Relaxed structures: CsLaPbF6

In CsLaPbF6, a fraction x of the Pb atoms was replaced by Sn. Every composition used one cell of 18 atoms with 2 of these sites, and the atoms and the lattice relaxed.

CsLaPbF6 (P321), relaxed in r2SCAN (VASP):
{"group": "P321", "cell": {"a": 6.82, "c": 7.697}, "sites": [["Cs", "2d", "1/3", "2/3", 0.5404], ["F", "3e", 0, 0.7577, 0], ["F", "3f", 0, 0.7829, 0.5], ["F", "6g", 0.048, 0.3902, 0.2236], ["La", "2c", 0, 0, 0.2492], ["Pb", "2d", "1/3", "2/3", 0.0394]]}

CsLaPbF6 (P321), relaxed in PBEsol (VASP):
{"group": "P321", "cell": {"a": 6.771, "c": 7.642}, "sites": [["Cs", "2d", "1/3", "2/3", 0.539], ["F", "3e", 0, 0.7572, 0], ["F", "3f", 0, 0.7821, 0.5], ["F", "6g", 0.0446, 0.3881, 0.2243], ["La", "2c", 0, 0, 0.2494], ["Pb", "2d", "1/3", "2/3", 0.0394]]}

Cs2La2SnPbF12 (P3), relaxed in PBEsol (VASP):
{"group": "P3", "cell": {"a": 6.806, "c": 7.647}, "sites": [["Cs", "1a", 0, 0, 0.0454], ["Cs", "1b", "1/3", "2/3", 0.9278], ["F", "3d", 0.0079, 0.262, 0.7104], ["F", "3d", 0.056, 0.4007, 0.243], ["F", "3d", 0.4325, 0.3405, 0.4879], ["F", "3d", 0.4471, 0.3302, 0.976], ["La", "1c", "2/3", "1/3", 0.2297], ["La", "1c", "2/3", "1/3", 0.7305], ["Pb", "1b", "1/3", "2/3", 0.4297], ["Sn", "1a", 0, 0, 0.5428]]}

CsLaSnF6 (P321), relaxed in PBEsol (VASP):
{"group": "P321", "cell": {"a": 6.824, "c": 7.614}, "sites": [["Cs", "2d", "1/3", "2/3", 0.5712], ["F", "3e", 0, 0.7667, 0], ["F", "3f", 0, 0.7821, 0.5], ["F", "6g", 0.0841, 0.4098, 0.2383], ["La", "2c", 0, 0, 0.2499], ["Sn", "2d", "1/3", "2/3", 0.067]]}
